Relaxed structures: amorphous In46Sn31Si17Ge6 oxide

A learned potential made each cell by melting and quenching, and DFT then relaxed it at 0 K.

A cell of the glass, with its volume free (Ge2In16O62Si6Sn11), relaxed in r2SCAN+rVV10:
97
Lattice="10.7926 0 0 0 10.7926 0 0 0 10.7926" pbc="T T T"
O 7.804 7.144 0.148
Sn 7.676 9.353 0.144
Sn 4.14 9.059 0.172
O 6.903 0.519 0.497
O 10.038 5.329 0.681
O 8.734 2.665 0.827
O 4.041 7.124 0.782
O 9.573 9.725 0.767
O 3.237 2.462 0.922
O 6.116 5.317 1.154
O 1.879 5.718 1.205
O 0.162 7.7 1.257
In 4.364 4.156 1.449
Si 0.358 6.145 1.593
O 1.214 10.3 1.611
In 4.727 1.04 1.739
O 0.276 2.469 1.663
O 4.497 9.696 2.004
O 5.915 2.789 2.121
O 6.968 9.009 2.069
In 7.126 6.919 2.162
In 7.804 1.144 2.302
In 9.494 3.953 2.312
Sn 10.767 9.122 2.705
In 3.312 6.855 2.795
In 1.285 1.162 2.965
O 10.763 5.554 3.082
O 9.195 10.7 3.211
O 3.296 1.233 3.268
O 8.072 5.439 3.295
O 5.295 7.608 3.308
Si 5.623 9.412 3.304
O 6.013 0.349 3.384
O 3.889 4.953 3.364
O 1.803 8.04 3.373
O 8.398 2.713 3.621
O 9.305 8.074 3.67
In 6.561 3.757 3.948
O 0.638 10.274 4.258
O 0.623 2.355 4.54
O 4.268 9.671 4.535
O 6.745 9.108 4.63
Sn 9.61 6.318 4.736
Sn 8.617 9.704 4.841
O 4.866 2.829 4.87
Sn 4.342 0.885 4.957
In 2.195 9.208 5.06
In 5.959 7.209 5.263
O 5.96 5.149 5.373
In 9.487 2.531 5.452
Sn 3.947 4.445 5.647
O 8.212 0.765 5.723
O 9.429 4.582 5.744
O 0.378 7.078 5.656
O 2.514 0.833 5.91
O 3.635 6.466 5.875
O 7.96 6.953 5.9
Si 1.458 2.098 5.985
O 2.253 3.5 6.2
O 7.355 3.029 6.332
O 5.601 0.77 6.49
O 9.544 9.358 6.526
Si 7.023 1.461 6.675
O 0.105 1.741 6.918
O 5.145 8.259 6.894
In 7.76 5.086 7.008
O 2.4 8.519 6.974
Si 3.666 7.519 7.162
In 0.055 7.765 7.53
O 4.583 4.337 7.552
In 9.567 0.088 7.97
O 9.356 6.312 8.127
O 7.579 1.151 8.156
In 6.731 8.251 8.212
O 6.521 6.182 8.364
O 3.778 7.003 8.665
O 0.213 9.489 8.704
O 3.449 2.393 8.847
Si 4.362 3.746 8.992
O 8.229 9.355 8.983
O 0.966 6.364 9.155
O 8.294 4.214 9.342
Sn 10.19 5.123 9.444
O 0.367 3.447 9.722
O 9.504 1.104 9.815
O 5.819 3.488 9.768
In 7.509 2.128 9.965
O 5.839 8.905 10.016
Sn 6.891 5.456 10.148
O 1.203 0.982 10.213
Ge 2.856 1.572 10.247
O 3.686 4.711 10.162
Sn 2.645 6.478 10.199
O 2.288 8.616 10.352
O 3.968 0.246 10.561
Sn 0.586 9.705 10.594
Ge 10.533 2.172 10.763

A cell of the glass, with its volume free (Ge2In16O62Si6Sn11), relaxed in r2SCAN+rVV10:
97
Lattice="10.8941 0 0 0 10.8941 0 0 0 10.8941" pbc="T T T"
O 4.683 4.544 0.046
In 5.074 2.448 0.131
Si 4.558 9.899 0.153
O 3.024 1.925 0.257
Sn 10.15 7.582 0.322
In 10.098 10.768 0.437
O 7.09 2.848 0.475
Sn 6.734 7.416 0.752
O 1.053 6.874 0.933
O 10.367 4.251 1.073
O 4.449 6.966 1.267
O 9.709 1.603 1.637
Ge 4.547 5.209 1.643
O 8.8 7.215 1.786
O 4.675 9.937 1.816
O 10.657 9.41 1.936
O 1.925 0.202 2.051
O 3.129 4.297 2.091
O 5 1.777 2.218
Si 10.337 3.015 2.165
In 1.327 5.219 2.239
In 2.797 2.038 2.342
O 0.996 3.028 2.607
O 6.473 7.886 2.709
O 5.832 4.899 2.756
O 7.905 10.288 2.767
Si 0.924 10.177 2.851
Sn 5.946 0.12 2.974
In 4.151 8.236 3.212
Sn 8.351 8.376 3.38
O 2.735 6.745 3.461
O 9.519 3.167 3.602
In 8.878 1.118 3.707
O 1.792 9.141 3.765
O 0.009 0.228 3.852
O 0.239 5.674 3.95
In 5.662 3.255 3.961
O 6.852 1.497 4.111
O 3.599 2.651 4.247
O 5.156 9.81 4.373
Sn 1.09 7.409 4.466
O 10.021 8.293 4.562
In 10.343 4.249 5.349
O 7.654 8.862 5.281
O 2.504 0.522 5.449
O 1.082 2.637 5.433
Si 2.678 2.147 5.461
O 8.557 5.368 5.504
O 9.26 0.447 5.717
Sn 0.533 0.533 5.775
O 6.238 3.837 5.819
O 4.392 7.844 5.84
Sn 5.876 9.07 6.178
O 1.632 6.829 6.265
Si 7.631 4.385 6.379
Sn 9.335 9.179 6.403
O 8.727 3.106 6.581
O 0.435 9.55 6.617
O 3.344 2.565 6.858
O 3.841 5.187 7.266
Sn 3.375 7.112 7.346
O 0.204 4.627 7.36
O 9.45 7.476 7.449
O 5.612 10.528 7.451
Sn 9.027 1.422 7.62
O 0.129 1.105 7.655
In 2.21 4.074 7.815
O 7.251 5.142 7.836
O 6.786 8.221 7.855
In 4.619 1.293 8.01
In 0.374 6.684 8.011
O 8.749 10.274 7.996
O 1.974 8.144 8.49
O 7.228 1.484 8.63
Sn 8.005 6.836 8.747
In 1.129 10.07 8.686
O 2.731 0.651 8.77
In 5.294 5.041 8.947
O 4.938 2.992 8.999
O 4.361 6.99 9.102
In 7.012 10.004 9.198
O 1.467 2.977 9.399
O 1.641 5.621 9.394
O 9.429 2.557 9.478
O 9.795 6.13 9.717
In 10.728 4.208 9.864
Si 2.023 1.56 9.951
O 10.756 9.076 10.072
Ge 7.951 1.931 10.24
O 6.841 6.023 10.238
O 5.144 0.339 10.279
O 0.767 0.631 10.308
O 8.256 8.216 10.35
In 2.736 7.267 10.451
O 5.823 8.909 10.65
O 8.167 0.211 10.704
O 3.12 9.311 10.693

A cell of the glass, with its volume free (Ge2In16O62Si6Sn11), relaxed in r2SCAN+rVV10:
97
Lattice="10.6983 0 0 0 10.6983 0 0 0 10.6983" pbc="T T T"
In 1.579 4.071 0.085
Ge 4.369 9.484 0.136
O 5.761 0.048 0.226
In 1.227 0.092 0.211
O 2.87 8.202 0.513
O 3.305 5.092 0.599
In 0.636 7.479 0.602
O 0.135 5.486 0.801
Sn 3.761 1.932 0.97
O 3.264 10.664 1.109
Sn 9.07 4.546 1.172
O 8.009 0.111 1.434
O 7.351 3.304 1.446
O 0.178 9.302 1.411
O 7.452 7.884 1.622
O 4.932 8.643 1.672
O 2.343 3.026 1.842
O 0.561 1.041 2.037
O 5.136 2.137 2.347
O 5.909 5.705 2.357
O 1.578 7.226 2.648
O 9.732 3.254 2.704
Si 7.144 6.711 2.715
Sn 3.192 8.457 2.718
In 6.472 9.606 2.66
O 8.538 5.821 2.817
In 8.199 1.746 2.962
Sn 5.868 3.836 3.027
Sn 0.961 2.617 3.22
Sn 0.097 10.144 3.188
O 0.914 4.542 3.62
O 1.996 9.772 3.716
O 7.179 0.22 3.989
O 6.736 7.607 4.026
O 7.468 3.418 4.13
O 4.605 9.46 4.051
O 3.615 7.075 4.228
O 9.791 0.86 4.277
Sn 1.866 6.065 4.293
O 4.385 4.029 4.42
In 9.293 4.667 4.457
O 9.844 8.935 4.535
O 1.684 1.658 4.812
O 10.688 6.54 5.026
In 3.164 0.035 5.189
O 4.587 1.43 5.266
Sn 5.19 7.965 5.354
Si 4.52 2.959 5.627
In 8.234 10.284 5.634
O 10.387 3.416 5.742
Si 10.601 8.034 5.68
O 8.27 5.603 6.114
In 0.133 1.326 6.243
O 1.976 5.354 6.223
O 1.361 8.458 6.219
O 6.005 3.255 6.323
O 4.97 6.231 6.405
O 6.716 8.984 6.405
O 8.01 1.388 6.707
O 4.091 9.13 6.671
O 3.565 3.291 6.946
O 9.554 7.859 6.948
O 9.942 10.306 6.915
O 2.249 0.378 7.178
Si 6.799 2.182 7.333
Sn 0.512 4.282 7.313
In 6.515 5.156 7.276
Si 8.903 6.433 7.387
Sn 3.447 5.358 7.585
O 5.662 1.14 7.92
Sn 2.452 9.03 7.87
O 10.507 2.452 8.095
O 10.005 5.552 8.147
In 5.777 9.675 8.118
O 7.565 6.775 8.235
O 7.336 3.429 8.315
In 3.548 1.64 8.439
O 2.962 7.116 8.486
O 1.933 4.408 8.7
In 9.805 9.392 8.76
O 5.054 5.142 8.883
O 3.863 10.092 9.162
O 1.154 9.232 9.352
Ge 9.54 2.02 9.514
O 7.647 9.737 9.47
O 10.092 0.438 9.94
O 7.799 1.645 9.928
O 5.46 8.164 9.852
O 9.63 7.77 10.015
O 2.217 1.853 10.12
O 4.72 2.583 10.066
In 6.42 3.714 10.215
In 4.072 6.6 10.289
In 7.587 7.471 10.256
Si 7.37 0.207 10.637
O 10.081 3.241 10.622
O 7.694 5.378 10.63

A cell of the glass, with its volume free (Ge2In16O62Si6Sn11), relaxed in r2SCAN+rVV10:
97
Lattice="10.9508 0 0 0 10.9508 0 0 0 10.9508" pbc="T T T"
In 6.535 1.872 0.111
O 0.237 2.07 0.062
Si 8.43 7.648 0.086
O 2.87 0.542 0.277
In 5.002 7.39 0.462
O 7.964 9.01 0.803
Si 6.692 10.032 0.875
O 1.95 5.468 1.047
O 8.687 6.427 1.103
O 10.262 4.319 1.174
Si 1.897 7.092 1.327
Sn 9.64 2.388 1.41
O 5.452 9.177 1.501
Sn 7.096 4.746 1.645
O 7.046 0.368 1.722
O 4.762 1.631 1.711
In 3.318 3.974 1.794
Si 3.206 1.015 1.872
O 6.191 6.516 1.934
O 7.668 2.844 2.009
O 3.345 7.501 1.96
O 9.638 0.558 2.184
O 2.326 2.282 2.367
O 0.659 7.289 2.376
Sn 10.055 5.932 2.492
O 5.316 4.118 2.637
O 2.942 10.626 2.694
In 4.171 9.145 3.242
In 6.338 1.529 3.329
O 8.299 5.152 3.268
O 0.432 4.993 3.628
O 10.287 2.376 3.666
In 7.209 6.904 3.731
Si 9.52 0.892 3.773
O 9.2 7.57 3.796
O 3.367 4.726 4.098
Si 4.953 4.341 4.237
O 5.33 10.841 4.31
O 8.064 1.113 4.437
In 1.88 6.266 4.452
O 5.922 8.294 4.485
O 10.392 10.75 4.625
O 3.273 7.866 4.729
O 5.417 2.891 4.902
O 5.813 5.567 4.89
Sn 0.008 3.648 5.031
Sn 9.979 8.877 5.041
O 0.691 7.835 5.362
Ge 6.142 9.876 5.505
O 7.919 9.602 5.59
O 9.244 4.087 5.847
O 1.369 2.54 5.968
O 2.185 10.464 6.011
O 1.119 5.1 6.093
In 4.914 7.041 6.076
Sn 2.242 8.598 6.433
O 4.965 9.148 6.681
O 6.496 0.39 7.008
In 1.023 0.765 7.033
In 5.704 2.394 6.957
O 10.036 9.337 6.991
O 3.119 6.846 7.082
O 9.837 1.278 7.308
Sn 8.47 10.647 7.287
O 4.14 3.874 7.407
Sn 2.13 3.971 7.359
Sn 8.893 4.344 7.717
O 8.745 6.329 7.848
O 5.906 6.367 7.829
O 7.044 3.687 7.898
O 7.284 8.922 8.111
Ge 7.334 7.204 8.387
O 1.586 8.528 8.377
O 1.831 2.296 8.474
O 3.589 0.085 8.643
In 5.385 9.93 8.634
O 10.22 3.534 8.914
O 1.574 5.143 8.921
In 10.568 9.098 8.99
In 5.41 4.558 9.127
In 2.757 6.841 9.18
O 8.992 10.635 9.23
O 0.703 10.925 9.157
O 5.263 2.26 9.265
Sn 10.083 1.445 9.418
Sn 3.347 1.785 9.689
O 4.181 8.543 9.762
In 2.453 9.804 10.025
O 9.726 7.727 10.127
O 7.101 7.122 10.17
O 4.261 5.847 10.257
O 6.25 10.691 10.381
O 8.575 2.013 10.621
In 0.875 4.068 10.581
O 2.999 3.421 10.73
O 6.498 4.066 10.854
O 1.705 7.921 10.883

A cell of the glass, with its volume free (Ge2In16O62Si6Sn11), relaxed in r2SCAN+rVV10:
97
Lattice="10.7481 0 0 0 10.7481 0 0 0 10.7481" pbc="T T T"
Sn 8.034 8.116 0.573
O 0.181 5.722 0.657
Sn 5.936 0.239 0.791
O 10.041 3.289 0.839
O 5.172 5.87 0.78
O 10.035 0.382 0.856
Sn 8.594 1.924 1.28
O 2.872 6.831 1.346
Sn 5.496 3.966 1.539
In 0.851 7.529 1.501
Sn 4.777 7.797 1.455
O 2.663 1.325 1.597
O 7.418 3.696 1.694
Si 10.511 4.556 1.756
O 9.69 8.498 1.774
O 7.627 0.078 1.856
O 4.618 9.78 1.981
O 5.531 1.808 2.08
O 6.768 8.109 2.155
O 1.543 9.329 2.468
O 3.797 3.984 2.595
Sn 10.551 10.247 2.606
O 1.122 4.2 2.665
O 9.485 5.204 2.823
Sn 2.241 2.59 3.052
In 2.883 5.769 3.167
O 8.91 2.337 3.303
In 3.065 10.43 3.275
O 6.495 5.537 3.401
O 0.832 1.042 3.542
O 4.525 7.24 3.494
Sn 8.024 4.156 3.649
O 1.128 6.887 3.571
In 7.369 9.621 3.585
Si 5.552 1.611 3.719
O 3.924 1.556 4.019
O 9.224 10.391 4.058
O 6.171 2.998 4.277
Si 5.793 6.631 4.347
O 6.088 0.252 4.356
O 6.757 7.902 4.932
In 9.994 1.454 4.956
O 2.041 2.853 5.065
Si 0.925 7.44 5.07
O 0.351 8.948 5.137
O 2.759 5.365 5.174
O 3.003 10.447 5.501
O 10.25 3.464 5.589
O 7.889 4.614 5.596
O 5.258 5.969 5.744
Sn 1.123 4.495 5.849
O 0.019 6.375 5.94
O 2.293 7.733 6.035
In 3.342 1.662 6.184
In 5.984 4.04 6.157
O 8.42 1.654 6.426
O 0.588 0.697 6.649
Si 6.898 8.245 6.58
O 7.974 9.486 6.573
Sn 1.604 9.6 6.638
O 4.91 2.617 7.084
In 3.425 6.271 7.05
In 8.956 3.73 7.226
O 5.456 8.47 7.227
O 7.688 7.061 7.379
Ge 8.054 0.288 7.463
O 1.845 4.814 7.644
In 9.765 7.341 7.774
O 0.276 8.943 8.007
O 6.423 0.447 8.07
O 2.515 2.004 8.102
Ge 0.785 1.591 8.164
O 7.072 3.908 8.178
O 2.888 9.403 8.333
O 9.611 5.423 8.449
O 10.506 2.946 8.462
O 4.806 5.701 8.508
O 9.299 0.412 8.674
In 5.083 9.675 8.837
In 5.897 2.315 8.994
In 6.84 5.85 8.962
O 2.317 6.823 9.122
In 0.538 4.712 9.435
O 1.093 0.674 9.64
Si 2.539 8.366 9.586
O 9.209 8.445 9.733
Sn 10.445 9.995 9.84
O 4.594 0.675 10.025
In 3.578 5.367 10.203
O 4.024 8.413 10.32
In 2.864 1.925 10.358
O 4.773 3.403 10.472
O 2.126 3.899 10.457
O 1.282 8.813 10.535
O 6.492 9.291 10.484
O 7.199 1.635 10.572
O 7.697 6.314 10.682

A cell of the glass, with its volume free (Ge2In18O65Si6Sn11), relaxed in r2SCAN+rVV10:
102
Lattice="10.994 0 0 0 10.994 0 0 0 10.994" pbc="T T T"
In 2.518 0.064 0.078
In 10.328 2.761 0.062
O 8.499 10.871 0.212
O 9.235 8.292 0.302
O 0.85 1.316 0.466
O 5.203 3.712 0.461
O 0.605 6.884 0.737
O 1.352 9.514 0.913
Si 5.587 0.67 1.023
In 6.527 5.468 1.038
Ge 2.066 4.659 1.1
O 4.022 1.029 1.235
Sn 2.476 7.764 1.154
O 0.307 4.32 1.318
O 8.362 4.541 1.448
O 4.172 8.718 1.418
O 6.175 10.216 1.445
O 9.361 1.888 1.708
O 3.055 5.943 1.74
Sn 10.657 8.404 1.708
O 2.6 3.205 1.928
O 6.274 1.675 2.162
In 0.204 0.83 2.352
Sn 4.534 2.932 2.441
In 8.089 10.692 2.411
O 5.886 6.732 2.558
O 10.077 10.113 2.559
Sn 7.956 2.948 2.708
In 10.203 5.213 2.926
O 6.244 4.008 3.021
O 1.37 8 2.952
O 9.636 7.216 3.051
In 5.324 8.877 3.238
O 7.425 9.066 3.6
O 3.586 1.694 3.866
O 3.941 4.365 3.903
O 3.432 9.554 3.871
O 8.226 1.204 4.007
O 0.542 1.994 3.966
O 9.131 3.831 4.05
In 2.077 3.383 4.21
Sn 5.567 5.6 4.17
Si 2.052 8.852 4.164
O 0.823 5.049 4.328
O 0.98 10.017 4.58
Sn 8.589 7.871 4.743
O 5.53 10.824 4.678
O 7.453 6.143 4.939
O 5.09 7.505 4.931
Si 4.415 0.968 5.067
In 9.875 2.252 5.233
O 2.236 7.719 5.343
O 9.433 9.689 5.474
O 5.446 2.173 5.633
In 7.101 0.742 5.788
Si 10.947 10.161 5.816
O 10.102 7.078 5.948
O 5.368 5.06 6.142
In 0.925 6.162 6.088
O 3.512 0.694 6.391
O 10.835 0.675 6.408
O 2.299 3.488 6.42
Sn 3.971 7.723 6.495
O 8.304 2.167 6.701
O 7.73 8.087 6.717
O 10.556 3.416 6.845
Sn 6.833 6.28 6.938
In 4.376 3.375 6.964
O 0.496 9.298 7.094
Si 1.058 3.514 7.547
O 3.484 9.331 7.532
O 6.384 0.081 7.698
O 2.604 6.838 7.674
In 9.58 8.254 7.653
O 0.938 5.086 7.948
O 8.248 5.386 7.912
O 5.291 7.152 7.915
Sn 4.391 0.058 8.111
Sn 8.846 3.517 8.162
In 0.085 0.616 8.515
Sn 1.816 8.612 8.589
O 4.336 1.992 8.72
O 1.198 2.409 8.689
O 4.909 4.364 8.772
O 0.095 7.604 8.967
O 9.423 9.944 8.994
O 7.126 2.897 9.134
O 9.486 1.757 9.248
O 1.685 10.531 9.195
In 7.637 0.719 9.28
In 3.911 6.033 9.404
Ge 5.468 2.958 9.816
O 9.871 4.302 9.776
O 7.159 9.111 9.791
In 0.287 5.79 9.899
O 4.287 10.339 9.992
O 2.931 7.802 10.121
O 2.216 4.888 10.344
Si 8.615 9.462 10.398
O 6.054 1.261 10.584
O 5.574 6.588 10.611
In 5.384 8.659 10.712
